Relaxed structures: amorphous SiO2/HfO2 with an oxide layer of 50% Be and 50% Sc

Each slab has the added oxide between SiO2 below and HfO2 above. Learned potentials melted, quenched and relaxed it. DFT then relaxed only its middle, for up to 12 steps.

A slab (Be4Hf24O106Sc4Si24), relaxed in r2SCAN:
162
Lattice="10.5 0 0 0 10.5 0 0 0 28" pbc="T T F"
O 8.038 7.598 5.17
O 9.515 9.741 5.193
O 1.297 8.131 5.256
O 1.598 0.231 5.42
O 1.614 5.299 5.373
O 8.597 4.931 5.556
O 6.602 9.758 5.649
O 2.584 2.646 5.67
Si 8.099 9.102 5.8
Si 0.568 9.525 5.753
O 4.185 0.449 6.131
Si 8.619 6.443 6.134
Si 1.216 6.733 6.097
O 0.085 3.268 6.168
Si 1.607 3.85 6.178
Si 2.69 1.112 6.253
O 10.165 6.702 6.536
Si 9.147 3.828 6.631
O 7.977 2.748 6.797
Si 5.559 10.349 6.789
O 2.138 6.81 7.432
O 8.351 9.051 7.412
O 0.426 9.484 7.38
O 6.371 1.012 7.536
O 7.773 6.522 7.507
O 2.039 4.202 7.696
O 2.243 1.185 7.822
O 9.152 0.88 7.997
Si 7.746 1.691 7.993
O 5.19 9.317 8.021
O 9.245 4.48 8.14
Si 9.56 9.828 8.167
Si 2.451 5.575 8.444
Si 8.066 5.465 8.687
O 4.051 5.562 8.69
O 6.657 4.666 8.767
Si 2.882 1.405 9.333
O 7.445 2.158 9.511
O 3.917 2.62 9.454
O 9.567 9.129 9.614
Si 4.889 9.577 9.574
Sc 5.037 4.28 9.71
O 1.566 5.695 9.792
O 3.567 10.468 9.758
O 8.688 6.384 9.899
O 6.154 10.353 10.246
O 4.858 8.17 10.366
O 1.662 1.535 10.458
Si 9.247 7.793 10.514
Si 6.831 1.251 10.689
Si 1.43 6.479 11.176
O 0.216 7.513 11.177
O 8.09 0.566 11.488
O 5.89 2.124 11.617
O 5.244 5.759 11.6
O 2.848 7.115 11.61
Si 4.453 7.189 11.562
O 8.177 8.258 11.605
Be 7.673 9.605 11.919
Si 1.19 1.776 11.969
O 10.126 2.18 12.17
O 1.089 5.422 12.346
Be 9.186 1.03 12.391
O 2.059 2.982 12.667
Be 6.178 2.887 12.851
O 1.378 0.507 13.005
O 7.468 3.759 13.007
O 4.851 7.889 13.023
O 6.835 9.745 13.249
Si 1.466 4.282 13.366
Sc 6.421 5.385 13.403
O 9.333 0.072 13.643
O 4.998 3.615 13.589
Si 6.029 8.486 13.9
O 7.11 7.267 14.129
Si 0.364 0.268 14.259
O 0.205 4.243 14.39
O 2.633 4.785 14.466
Hf 8.781 3.444 14.622
O 7.576 1.836 14.8
Si 4.153 4.203 14.805
O 7.991 5.288 14.893
O 0.731 9.428 15.047
Hf 7.7 10.38 15.072
O 0.083 1.607 15.2
O 5.048 5.532 15.17
O 5.818 9.204 15.331
Si 8.262 6.931 15.426
O 8.576 8.616 15.711
O 9.859 6.581 15.803
Sc 0.953 5.531 15.945
O 4.088 3.295 16.141
O 9.084 3.374 16.68
O 7.216 6.774 16.785
O 1.729 7.301 16.892
Hf 0.337 8.96 16.926
O 6.772 0.485 16.971
O 1.42 0.3 17.148
O 4.191 0.387 17.052
O 1.258 3.789 17.052
Hf 0.109 1.954 17.247
O 6.467 3.804 17.167
Hf 5.451 5.621 17.184
O 9.419 0.042 17.306
Hf 5.307 2.066 17.29
O 4.581 7.429 17.275
Sc 5.344 9.274 17.353
O 3.784 5.341 18.339
O 9.783 7.75 18.317
Hf 8.05 3.773 18.462
Hf 2.909 7.404 18.53
Hf 2.787 0.316 18.569
Hf 7.975 0.458 18.608
Hf 2.516 3.805 18.601
Hf 7.926 7.195 18.633
O 3.88 2.292 18.676
Be 10.391 6.343 18.746
O 9.187 2.104 18.826
O 9.149 5.442 18.764
O 6.942 9.049 18.901
O 3.966 9.158 18.905
O 6.612 2.022 19.022
O 1.357 2.052 19.044
O 6.577 5.623 19.036
O 1.458 9.024 18.957
O 1.288 5.723 19.069
O 2.565 0.307 20.703
O 7.815 0.306 20.707
O 2.562 3.807 20.705
O 7.815 3.806 20.709
O 2.565 7.306 20.702
O 7.817 7.305 20.708
O 0.036 0.306 20.896
O 5.287 0.306 20.9
O 0.035 3.807 20.9
O 5.285 3.804 20.899
O 0.036 7.307 20.899
O 5.289 7.305 20.899
Hf 1.151 2.058 21.186
Hf 6.402 2.057 21.192
Hf 1.15 5.558 21.186
Hf 6.402 5.554 21.19
Hf 1.152 9.056 21.184
Hf 6.403 9.056 21.189
Hf 3.815 0.304 22.289
Hf 9.068 0.305 22.29
Hf 3.814 3.804 22.29
Hf 9.065 3.805 22.293
Hf 3.815 7.305 22.286
Hf 9.066 7.306 22.292
O 2.52 2.058 22.661
O 4.962 2.055 22.716
O 7.771 2.058 22.667
O 10.213 2.054 22.713
O 2.519 5.561 22.66
O 4.96 5.554 22.712
O 7.769 5.557 22.666
O 10.212 5.556 22.714
O 2.521 9.059 22.659
O 4.962 9.054 22.712
O 7.771 9.059 22.665
O 10.213 9.056 22.712

A slab (Be4Hf24O106Sc4Si24), relaxed in r2SCAN:
162
Lattice="10.5 0 0 0 10.5 0 0 0 28" pbc="T T F"
O 3.55 8.438 5.091
O 6.117 7.909 5.152
O 8.722 7.001 5.323
O 0.806 8.001 5.285
O 2.307 5.9 5.532
Si 2.321 7.546 5.713
O 5.354 0.035 5.75
O 6.654 5.325 5.793
Si 4.986 8.916 5.777
Si 7.18 6.887 5.883
O 6.625 2.439 6.155
Si 10.06 7.42 6.189
O 7.717 10.283 6.619
Si 6.469 0.862 6.675
O 0.992 3.598 6.726
Si 6.401 3.985 6.736
Si 1.484 5.181 6.78
O 0.138 6.085 6.95
O 9.618 8.591 7.241
O 4.889 4.062 7.305
O 2.421 7.739 7.328
O 7.299 7.582 7.369
O 4.834 8.659 7.384
Si 8.091 9.01 7.606
O 7.447 4.266 7.935
O 2.571 5.163 8.006
Si 1.266 2.675 8.061
O 0.709 1.144 8.173
Si 3.432 8.661 8.178
O 2.777 10.134 8.171
O 6.251 1.048 8.3
O 2.889 2.609 8.252
Si 3.678 4.028 8.372
Si 1.562 0.145 9.147
O 7.687 9.479 9.106
O 0.699 3.344 9.44
Si 7.495 5.039 9.351
Si 6.749 0.23 9.604
O 3.747 8.017 9.613
O 6.032 5.641 9.721
O 8.412 6.306 9.849
O 0.814 9.326 9.782
O 4.095 4.078 9.944
O 5.359 10.355 10.338
O 1.93 1.145 10.382
O 7.875 3.814 10.35
O 7.7 1.109 10.559
Si 0.999 2.443 10.782
Si 5.037 5.031 10.843
Si 3.585 7.654 11.172
Si 0.723 8.544 11.229
O 10.097 1.797 11.263
Si 8.518 6.785 11.424
O 1.995 7.551 11.435
O 9.883 7.634 11.442
O 4.188 6.195 11.552
Si 8.671 1.372 11.806
O 1.601 3.341 11.947
Si 7.575 4.048 11.917
Si 5 10.25 11.925
O 5.954 4.297 12.005
O 4.379 8.729 12.093
O 7.295 7.611 12.194
O 8.452 5.37 12.311
O 0.821 9.605 12.405
O 3.81 0.702 12.508
O 6.295 0.205 12.691
O 8.116 2.715 12.72
O 8.845 0.147 12.857
Be 7.459 10.482 13.625
Sc 1.396 3.438 13.835
Si 7.045 7.65 13.841
Sc 0.162 10.31 13.992
Si 3.544 0.983 14.068
O 0.11 1.809 14.324
O 3.199 2.534 14.314
O 10.194 4.393 14.382
O 8.551 7.253 14.391
O 5.857 6.754 14.502
O 6.936 9.157 14.474
O 2.247 0.126 14.562
O 7.763 0.997 14.992
O 4.749 0.639 15.077
Hf 8.98 2.621 15.153
O 2.547 4.714 15.216
O 7.802 4.324 15.366
Hf 9.232 5.765 15.365
Sc 4.303 5.854 15.481
Be 3.513 3.405 15.59
O 0.671 9.068 15.769
Be 1.988 9.931 15.844
O 5.012 4.052 15.896
Hf 6.296 10.457 16.006
O 10.194 3.206 16.756
O 0.166 6.189 16.839
O 5.252 8.873 16.794
O 2.814 2.883 16.984
O 2.85 6.488 17.029
Hf 6.69 4.322 17.096
O 8.03 6.189 17.121
O 2.686 9.546 17.133
O 7.748 2.461 17.206
Sc 1.447 4.408 17.169
O 7.809 9.471 17.235
Hf 1.372 7.936 17.303
O 5.455 6.01 17.463
Hf 6.668 7.76 17.689
O 5.436 0.733 17.932
Be 6.65 1.762 18.329
O 10.256 0.881 18.425
O 5.734 3.147 18.486
Hf 4.112 9.711 18.542
Hf 3.846 2.602 18.642
Hf 9.374 2.694 18.582
O 10.373 8.132 18.591
Hf 9.404 6.091 18.725
Hf 9.127 9.823 18.713
Hf 3.921 6.381 18.768
O 0.123 4.473 18.877
O 8.013 4.499 19.043
O 2.976 4.5 19.067
O 2.629 7.938 19.137
O 5.228 7.99 19.12
O 3.012 0.875 19.2
O 7.801 1.041 19.223
O 7.962 7.826 19.239
O 3.912 2.707 20.825
O 9.161 2.704 20.823
O 3.913 6.196 20.823
O 9.161 6.201 20.823
O 3.915 9.697 20.819
O 9.167 9.698 20.823
O 1.382 2.699 21.014
O 6.632 2.701 21.017
O 1.383 6.198 21.014
O 6.633 6.199 21.02
O 1.387 9.7 21.021
O 6.638 9.698 21.012
Hf 2.499 0.951 21.304
Hf 7.75 0.951 21.299
Hf 7.751 4.45 21.306
Hf 2.502 4.45 21.306
Hf 2.502 7.948 21.301
Hf 7.754 7.949 21.305
Hf 5.164 2.699 22.41
Hf 10.413 2.7 22.408
Hf 5.164 6.197 22.411
Hf 10.415 6.199 22.409
Hf 5.167 9.697 22.403
Hf 10.414 9.698 22.41
O 6.309 0.946 22.825
O 1.058 0.951 22.833
O 3.867 0.952 22.775
O 9.115 0.953 22.776
O 1.062 4.447 22.831
O 6.313 4.446 22.835
O 3.869 4.457 22.784
O 9.119 4.457 22.781
O 1.064 7.947 22.831
O 3.871 7.95 22.774
O 6.314 7.951 22.832
O 9.121 7.951 22.78

A slab (Be4Hf24O106Sc4Si24), relaxed in r2SCAN:
162
Lattice="10.5 0 0 0 10.5 0 0 0 28" pbc="T T F"
O 10.174 3.996 5.178
O 0.719 6.55 5.246
O 10.313 9.225 5.339
O 7.575 3.194 5.48
O 9.475 1.37 5.569
O 2.319 4.42 5.556
O 6.128 1.006 5.656
O 4.923 3.544 5.831
Si 0.816 5 5.81
Si 9.132 2.937 5.886
Si 0.765 8.012 5.949
O 2.261 8.677 6.01
O 4.152 6.164 6.099
Si 10.264 0.127 6.223
Si 6.217 2.586 6.157
O 5.412 8.695 6.233
Si 3.755 4.588 6.329
O 3.888 0.28 6.409
O 1.303 0.606 6.439
Si 5.433 10.312 6.55
Si 2.505 10.096 6.812
Si 4.936 7.294 6.975
O 0.504 5.069 7.408
O 6.242 6.45 7.422
O 9.269 3.171 7.491
O 0.287 7.834 7.494
O 9.679 10.195 7.686
O 6.409 2.52 7.782
O 8.171 8.088 7.843
O 3.454 4.271 7.893
O 6.099 10.469 8.033
Si 9.619 8.668 8.244
Si 9.75 4.507 8.276
O 4.032 7.667 8.279
O 8.523 5.543 8.402
Si 7.463 6.754 8.415
O 2.544 9.824 8.404
Si 6.594 1.3 8.844
Si 3.111 8.546 9.237
O 8.026 1.491 9.522
Si 3.458 4.102 9.454
O 10.185 3.952 9.714
O 10.085 8.466 9.801
O 3.324 2.532 9.867
O 1.996 7.573 9.937
O 4.905 4.684 10.004
O 7.208 7.224 9.992
O 2.275 4.893 10.137
O 5.597 1.36 10.159
O 3.904 9.184 10.464
O 8.172 9.732 10.477
Si 0.787 8.211 10.845
Si 8.434 0.781 10.931
Si 4.312 1.908 10.985
Si 9.918 3.226 11.123
Si 7.512 8.38 11.129
O 9.868 1.57 11.214
O 1.49 9.522 11.535
Si 5.012 4.695 11.625
O 8.436 3.646 11.65
Sc 1.866 5.568 11.838
O 6.146 8.88 11.839
Si 3.126 9.708 11.805
O 3.597 0.773 11.897
O 0.382 7.043 11.931
O 4.73 3.124 12.023
O 0.579 3.82 12.082
O 6.413 5.226 12.237
O 3.969 5.778 12.228
O 7.573 0.877 12.314
O 8.406 7.991 12.428
Be 6.505 10.247 12.643
Si 7.706 4.427 12.879
Be 9.452 6.899 12.968
O 3.586 8.822 13.045
Sc 5.08 7.663 13.319
O 8.729 5.562 13.42
Be 0.666 3.85 13.623
O 1.916 4.861 13.834
O 7.278 3.44 14.059
O 6.367 9.907 14.098
Sc 8.558 1.892 14.284
O 10.141 3.186 14.496
O 9.514 7.423 14.685
Hf 7.905 8.868 14.741
O 9.221 10.491 14.719
O 6.802 7.073 14.791
Be 8.321 6.184 14.894
O 3.808 6.669 14.904
Si 2.619 5.574 15.117
O 1.328 5.975 16.05
O 3.29 4.56 16.189
O 8.737 5.522 16.2
O 6.147 1.819 16.445
O 8.776 1.906 16.367
O 0.854 8.906 16.434
O 0.822 1.776 16.455
O 3.65 1.764 16.536
O 3.772 8.938 16.526
O 6.279 9.015 16.46
Sc 10.121 3.467 16.573
O 5.88 5.266 16.582
Hf 5.154 7.242 16.57
O 8.821 8.83 16.613
Hf 10.206 0.131 16.689
Hf 10.222 7.235 16.694
Hf 4.951 0.133 16.878
Hf 4.971 3.459 16.875
Hf 2.225 1.872 17.941
Hf 2.311 8.857 17.938
Hf 7.559 1.88 17.998
O 1.14 3.753 17.966
Hf 7.528 5.327 17.951
Hf 2.313 5.36 18.014
Hf 7.518 8.895 18.11
O 1.219 0.086 18.232
O 3.791 6.939 18.191
O 6.481 7.135 18.152
O 6.403 0.138 18.345
O 6.412 3.562 18.316
O 8.922 3.656 18.336
O 1.179 7.088 18.253
O 8.982 0.165 18.386
O 8.995 7.034 18.412
O 3.72 0.096 18.48
O 3.709 3.624 18.473
O 2.597 1.86 20.093
O 7.848 1.863 20.097
O 2.589 5.346 20.096
O 7.839 5.347 20.098
O 2.596 8.85 20.095
O 7.848 8.85 20.096
O 5.123 1.856 20.29
O 10.372 1.852 20.288
O 10.365 5.349 20.292
O 5.115 5.355 20.297
O 10.372 8.847 20.284
O 5.118 8.851 20.291
Hf 4.007 0.105 20.579
Hf 9.258 0.099 20.578
Hf 4.002 3.603 20.583
Hf 9.248 3.599 20.583
Hf 4.002 7.102 20.583
Hf 9.254 7.098 20.58
Hf 1.339 1.851 21.675
Hf 6.59 1.855 21.68
Hf 1.334 5.347 21.679
Hf 6.585 5.352 21.683
Hf 1.338 8.847 21.675
Hf 6.588 8.852 21.677
O 2.63 0.103 22.044
O 7.881 0.104 22.044
O 7.878 7.1 22.049
O 0.191 0.097 22.103
O 5.441 0.103 22.105
O 0.184 3.599 22.109
O 2.626 3.601 22.053
O 5.434 3.603 22.112
O 7.875 3.603 22.059
O 0.187 7.1 22.108
O 2.626 7.1 22.05
O 5.437 7.107 22.113

A slab (Be4Hf24O106Sc4Si24), relaxed in r2SCAN:
162
Lattice="10.5 0 0 0 10.5 0 0 0 28" pbc="T T F"
O 3.506 0.895 5.043
O 6.03 0.002 5.17
O 0.724 1.404 5.193
O 8.492 1.073 5.271
O 3.828 8.836 5.482
Si 4.524 10.298 5.706
Si 2.151 1.126 5.926
O 1.508 7.546 6.043
Si 7.138 0.727 6.116
Si 9.848 1.529 6.05
O 7.426 4.479 6.099
O 4.62 3.964 6.155
O 1.972 4.996 6.252
O 9.909 5.659 6.333
O 9.697 3.078 6.457
Si 2.565 8.672 6.526
O 1.912 10.171 6.647
O 6.497 2.115 6.686
Si 0.924 6.165 6.717
O 2.488 2.455 6.822
Si 6.124 3.7 6.758
Si 3.104 3.962 6.822
Si 8.919 4.444 6.805
O 4.598 0.019 7.344
O 7.571 10.186 7.299
O 9.974 0.565 7.363
O 3.237 8.404 8
Si 8.942 10.105 8.181
O 6.092 4.233 8.301
O 3.309 4.565 8.287
O 0.801 6.593 8.286
O 8.658 4.427 8.423
O 9.435 8.549 8.416
Si 4.135 9.627 8.629
O 7.061 6.631 8.655
Si 7.288 5.037 9.001
O 5.437 8.787 9.248
Si 10.414 7.574 9.273
O 8.587 0.23 9.643
O 3.592 0.112 9.749
O 4.794 6.245 9.731
Si 5.976 7.335 9.67
Si 3.688 5.061 9.763
O 0.876 8.553 10.12
O 9.472 6.738 10.32
O 4.147 3.704 10.515
O 7.463 4.942 10.61
O 2.535 5.7 10.717
O 6.852 7.33 11.11
Si 8.155 0.531 11.178
Si 8.201 6.302 11.213
Si 3.6 0.126 11.38
O 6.923 1.515 11.461
Si 1.35 8.927 11.63
O 2.041 10.393 11.745
O 4.697 9.579 11.914
O 4.07 1.533 12.01
Si 3.871 3.133 11.992
O 2.585 7.977 11.979
O 7.815 9.581 11.997
O 9.42 0.985 12.098
Si 2.907 6.432 12.146
O 2.386 3.463 12.545
O 4.438 6.245 12.586
O 8.505 5.919 12.727
O 0.14 8.79 12.658
O 5.103 3.634 12.921
Hf 6.112 9.139 13.154
Sc 6.477 2.155 13.289
Sc 6.083 5.473 13.276
O 1.898 5.908 13.305
Hf 9.384 10.023 13.455
Si 1.754 4.373 13.752
Be 9.039 4.864 13.806
O 7.641 3.749 13.865
O 0.139 4.098 13.989
O 7.031 0.251 14.112
O 6.601 7.403 14.068
O 4.906 9.507 14.807
O 10.202 0.564 14.934
O 2.694 3.991 15.041
O 8.937 8.81 15.147
O 5.894 4.929 15.237
O 5.526 2.186 15.327
O 8.491 5.448 15.314
O 2.267 9.636 15.325
Sc 0.04 2.652 15.501
Si 7.454 4.132 15.569
Hf 7.771 7.37 15.707
Be 1.143 0.022 15.898
Si 3.684 9.311 15.911
O 8.559 2.896 15.987
Hf 6.203 0.353 16.099
Hf 4.344 3.74 16.137
Be 9.413 10.148 16.13
O 1.488 1.521 16.315
O 8.185 0.445 16.706
O 6.688 8.815 16.728
O 3.809 7.943 16.796
O 4.29 10.474 16.941
O 0.182 9.709 16.972
O 0.436 3.766 17.106
O 6.827 3.934 17.148
O 3.778 5.263 17.674
O 7.749 6.692 17.68
O 3.773 2.664 17.765
Hf 8.142 2.147 17.873
O 0.141 6.763 17.938
O 6.253 1.28 18.044
Hf 1.321 2.119 18.192
O 9.912 1.647 18.496
Hf 0.294 8.562 18.537
Sc 0.165 4.962 18.629
Hf 3.761 7.118 18.554
Hf 7.003 8.397 18.644
Be 3.718 4.012 18.716
O 2.364 0.594 18.834
Hf 4.307 0.717 18.817
Hf 6.904 5.141 18.79
O 8.731 4.102 19.102
O 5.687 6.837 19.082
O 2.016 3.868 19.241
O 2.169 8.278 19.2
O 8.889 8.878 19.216
O 5.284 9.352 19.216
O 5.337 4.008 19.317
O 0.237 0.019 20.876
O 3.732 0.017 20.88
O 7.236 0.018 20.881
O 0.239 5.268 20.872
O 3.724 5.269 20.872
O 7.228 5.268 20.868
O 0.238 2.742 21.075
O 3.735 2.741 21.073
O 7.24 2.743 21.07
O 0.232 7.993 21.067
O 3.731 7.993 21.073
O 7.233 7.992 21.064
Hf 1.986 3.859 21.36
Hf 5.485 3.858 21.354
Hf 8.989 3.857 21.357
Hf 1.981 9.11 21.361
Hf 5.483 9.11 21.364
Hf 8.984 9.11 21.36
Hf 0.238 1.271 22.464
Hf 3.737 1.272 22.463
Hf 7.238 1.275 22.463
Hf 0.232 6.524 22.457
Hf 3.729 6.52 22.457
Hf 7.231 6.522 22.453
O 1.982 5.23 22.834
O 5.479 5.229 22.823
O 8.982 5.232 22.824
O 1.984 10.479 22.835
O 5.486 10.48 22.837
O 8.991 10.479 22.834
O 1.988 2.422 22.891
O 5.489 2.422 22.883
O 8.987 2.422 22.89
O 1.978 7.672 22.887
O 5.484 7.67 22.885
O 8.979 7.672 22.884

A slab (Be4Hf24O106Sc4Si24), relaxed in r2SCAN:
162
Lattice="10.5 0 0 0 10.5 0 0 0 28" pbc="T T F"
O 4.682 3.587 5.185
O 3.889 1.062 5.269
O 7.399 4.626 5.297
O 5.248 6.187 5.262
O 4.439 8.883 5.359
O 2.062 2.992 5.622
O 0.279 1.008 5.702
Si 5.783 4.693 5.68
Si 3.622 2.554 5.908
O 9.86 3.636 5.873
O 9.553 6.292 6.031
O 8.658 9.953 5.958
Si 5.192 7.603 6.057
Si 4.602 10.347 6.066
O 6.201 0.14 6.234
Si 0.587 2.57 6.194
Si 8.778 4.847 6.197
O 6.732 8.081 6.334
O 0.325 8.695 6.468
Si 10.162 10.208 6.499
Si 7.301 9.563 6.737
Si 10.303 7.266 7.122
O 5.727 4.439 7.273
O 4.367 7.405 7.427
O 3.867 2.398 7.528
O 4.069 10.345 7.612
O 8.222 4.952 7.744
O 1.017 6.368 7.738
O 0.714 2.523 7.809
O 10.142 0.188 8.053
O 7.586 9.566 8.339
Si 6.739 4.906 8.43
O 9.318 7.638 8.367
Si 4.22 1.172 8.554
Si 10.347 1.604 8.82
O 8.733 2.061 8.822
O 5.856 1.418 8.881
Si 4.479 6.776 8.901
O 3.235 5.771 9.06
O 5.925 6.09 9.106
Si 1.619 5.913 9.204
Si 8.41 8.597 9.353
Si 7.22 2.16 9.49
O 6.847 3.747 9.544
O 1.038 4.496 9.797
O 3.493 1.089 9.966
O 4.595 7.971 10.007
O 0.565 1.838 10.227
O 7.303 7.779 10.188
O 1.327 7.067 10.302
O 9.124 9.418 10.592
Si 1.045 3.278 10.869
O 7.427 1.61 10.972
Si 5.895 7.875 10.976
Si 3.369 1.629 11.496
O 2.539 3.013 11.459
Si 1.769 6.938 11.886
O 2.882 5.801 12.043
O 6 9.164 12.021
O 10.487 3.49 12.068
O 5.751 6.685 12.059
Si 9.221 9.357 12.235
O 2.504 0.529 12.271
Sc 6.589 0.609 12.299
O 4.774 1.816 12.29
O 2.478 8.361 12.347
O 0.252 9.658 12.563
O 0.468 6.668 12.763
O 8.562 8.02 12.879
Si 1.822 9.722 12.881
O 8.415 10.493 13.135
Sc 4.369 5.662 13.249
Be 5.553 2.576 13.455
Si 10.293 3.467 13.667
O 5.593 4.06 13.737
Hf 6.505 7.884 13.73
O 6.668 1.637 14.033
O 8.991 4.349 14.037
Sc 9.474 6.482 13.964
O 1.06 4.225 14.288
O 7.364 6.201 14.252
O 10.275 1.979 14.362
O 4.749 7.271 14.546
O 1.946 9.918 14.49
O 3.277 5.341 15.014
Hf 8.579 0.93 15.07
Hf 7.101 4.378 15.09
O 6.927 8.727 15.439
Si 2.122 4.344 15.485
O 2.83 2.847 15.621
O 10.235 7.299 15.595
Sc 1.439 1.226 15.673
Be 3.717 6.705 15.75
O 8.062 2.712 15.899
Hf 1.032 8.723 15.929
O 10.287 10.492 16.045
O 2.368 7.349 16.397
O 5.563 3.665 16.487
Be 4.144 2.852 16.63
O 7.473 5.641 16.72
O 1.352 4.843 16.824
O 7.679 0.412 16.854
O 4.721 1.365 16.932
Hf 6.438 7.536 16.933
O 4.682 6.402 17.01
O 2.462 10.168 17.078
Hf 6.678 2.155 17.355
O 1.079 1.89 17.535
Hf 1.055 6.476 17.913
O 0.626 8.555 17.998
O 5.529 9.021 17.982
O 3.48 3.414 18.078
O 7.957 8.064 18.123
Hf 4.26 10.488 18.223
Be 2.324 2.391 18.292
Hf 0.866 0.021 18.515
O 7.615 3.37 18.533
Hf 4.337 5.184 18.53
Hf 7.998 5.244 18.617
Hf 7.746 9.927 18.631
O 9.832 6.008 18.949
O 9.499 0.464 19.027
O 6.19 0.864 19.037
O 2.692 6.202 19.048
O 6.165 6.016 19.093
O 2.677 1.058 19.163
O 0.912 4.893 20.74
O 4.41 4.892 20.739
O 7.906 4.894 20.742
O 0.921 10.143 20.736
O 4.422 10.142 20.741
O 7.917 10.145 20.737
O 0.914 2.172 20.93
O 4.415 2.171 20.937
O 7.914 2.175 20.934
O 0.915 7.421 20.934
O 4.417 7.422 20.936
O 7.916 7.422 20.935
Hf 2.664 1.058 21.22
Hf 6.165 1.058 21.223
Hf 9.664 1.059 21.216
Hf 2.665 6.308 21.221
Hf 6.164 6.307 21.224
Hf 9.664 6.308 21.223
Hf 0.912 3.643 22.323
Hf 4.411 3.646 22.325
Hf 7.911 3.644 22.327
Hf 0.918 8.896 22.322
Hf 4.419 8.895 22.326
Hf 7.918 8.895 22.324
O 2.659 2.5 22.746
O 9.664 2.497 22.747
O 2.66 4.943 22.698
O 6.155 4.94 22.701
O 9.657 4.94 22.697
O 2.667 7.752 22.746
O 2.669 10.194 22.697
O 6.17 10.191 22.699
O 9.667 10.191 22.689
O 6.163 2.497 22.751
O 6.169 7.748 22.751
O 9.668 7.749 22.75

A slab (Be4Hf24O106Sc4Si24), relaxed in r2SCAN:
162
Lattice="10.5 0 0 0 10.5 0 0 0 28" pbc="T T F"
O 6.951 3.549 5.215
O 6.337 0.711 5.285
O 8.089 6.135 5.541
O 4.456 2.57 5.586
O 9.718 8.455 5.598
Si 6.037 2.273 5.726
O 1.895 8.942 5.749
O 7.079 8.586 5.767
O 0.237 0.528 5.892
Si 8.378 7.651 6.133
O 2.039 2.406 6.222
Si 7.242 4.876 6.187
Si 0.393 9.435 6.191
Si 6.135 9.835 6.206
O 3.613 6.975 6.277
O 4.548 9.423 6.256
O 5.799 5.492 6.581
Si 3.227 8.515 6.604
O 9.952 2.892 6.713
Si 0.662 1.818 6.798
Si 3.451 2.865 6.841
O 3.433 4.455 7.123
Si 4.321 5.8 7.147
O 6.229 2.314 7.324
O 8.01 4.345 7.532
O 8.595 7.397 7.72
O 6.647 10.227 7.704
O 0.296 9.447 7.804
Si 8.977 3.139 7.996
O 2.76 8.645 8.178
Si 6.831 1.205 8.325
O 3.767 2.085 8.259
O 0.946 1.65 8.409
O 8.358 1.677 8.427
O 4.397 6.359 8.644
Si 1.286 8.733 8.866
O 0.512 7.299 9.042
Si 9.365 7.289 9.143
O 9.684 3.602 9.37
O 5.862 1.327 9.661
Si 4.37 1.96 9.737
O 8.819 5.974 9.844
Si 1.626 1.871 9.887
O 1.811 3.477 10.056
O 8.913 8.492 10.133
Si 4.473 6.595 10.245
O 3.075 1.129 10.296
O 1.279 9.482 10.261
O 4.34 3.389 10.515
Si 8.993 4.525 10.501
O 3.164 5.757 10.743
O 4.431 8.107 10.726
O 7.498 3.928 10.844
O 5.817 5.939 10.937
Si 2.953 4.189 10.958
O 0.784 1.329 11.198
Si 8.524 8.977 11.616
Si 0.848 10.232 11.605
O 7.133 9.738 11.674
Si 6.563 4.822 11.835
O 9.818 4.649 11.859
O 9.728 10.072 12
Sc 5.41 8.928 12.222
O 2.555 4.043 12.521
O 5.555 4.031 12.803
O 1.669 9.654 12.834
O 7.691 5.468 12.885
O 8.59 7.94 12.864
O 2.991 1.885 13.435
O 9.414 2.778 13.369
Si 9.221 4.44 13.448
Be 7.396 7.012 13.497
O 4.678 10.226 13.473
Sc 9.151 0.84 13.649
O 5.878 7.525 13.595
Sc 1.082 2.775 13.776
Hf 3.998 3.739 13.942
O 0.235 4.841 14.073
Si 3.909 0.847 14.253
O 0.475 0.951 14.402
Be 9.214 8.009 14.443
O 3.592 5.627 14.538
O 0.235 7.55 14.591
O 7.54 0.919 14.762
Hf 1.216 9.36 14.801
O 4.96 2.014 14.872
O 8.437 4.426 14.998
Hf 1.566 6.053 14.987
O 8.047 7.013 14.999
O 2.683 7.878 15.061
O 9.345 9.543 15.095
Sc 4.637 7.177 15.206
O 2.279 3.684 15.279
O 3.003 0.177 15.437
Be 6.373 1.657 15.386
Si 7.681 5.623 15.753
O 6.049 5.41 15.922
Hf 8.142 10.446 16.528
O 6.627 1.446 16.888
O 1.032 5.506 16.883
O 1.255 9.449 16.888
O 1.201 2.07 17.151
O 7.327 8.812 17.242
Hf 2.437 3.844 17.313
O 7.997 5.867 17.349
O 4.935 7.532 17.254
Hf 2.567 0.527 17.398
O 3.735 2.272 17.698
O 3.942 5 17.729
O 9.435 0.43 17.936
Be 7.939 7.415 17.941
Hf 5.767 5.549 18.049
O 4.25 10.345 18.237
O 9.402 3.791 18.436
O 9.423 7.516 18.398
Hf 5.54 1.847 18.522
Hf 10.338 5.566 18.541
Hf 5.653 8.944 18.51
Hf 10.377 2.12 18.613
Hf 0.368 8.884 18.591
O 6.302 3.705 18.859
O 1.361 3.868 19.048
O 1.383 0.243 19.09
O 6.661 0.209 19.11
O 1.351 7.249 19.054
O 6.732 7.188 19.075
O 0.179 1.993 20.675
O 5.427 1.994 20.682
O 0.179 5.494 20.677
O 5.428 5.493 20.683
O 0.179 8.993 20.678
O 5.429 8.992 20.682
O 2.706 1.988 20.877
O 7.954 1.988 20.878
O 2.706 5.489 20.876
O 7.955 5.489 20.877
O 2.707 8.989 20.874
O 7.957 8.988 20.878
Hf 1.594 0.238 21.161
Hf 6.843 0.237 21.167
Hf 1.593 3.738 21.16
Hf 6.842 3.739 21.166
Hf 1.593 7.238 21.16
Hf 6.842 7.238 21.166
Hf 4.179 1.987 22.267
Hf 9.431 1.988 22.261
Hf 4.178 5.488 22.266
Hf 9.43 5.488 22.262
Hf 4.178 8.987 22.265
Hf 9.431 8.986 22.264
O 0.226 0.242 22.634
O 5.474 0.24 22.639
O 0.226 3.74 22.633
O 5.474 3.74 22.64
O 0.227 7.241 22.635
O 5.474 7.241 22.64
O 3.034 0.238 22.689
O 8.286 0.238 22.69
O 3.033 3.739 22.688
O 8.286 3.739 22.688
O 3.033 7.238 22.688
O 8.285 7.237 22.691
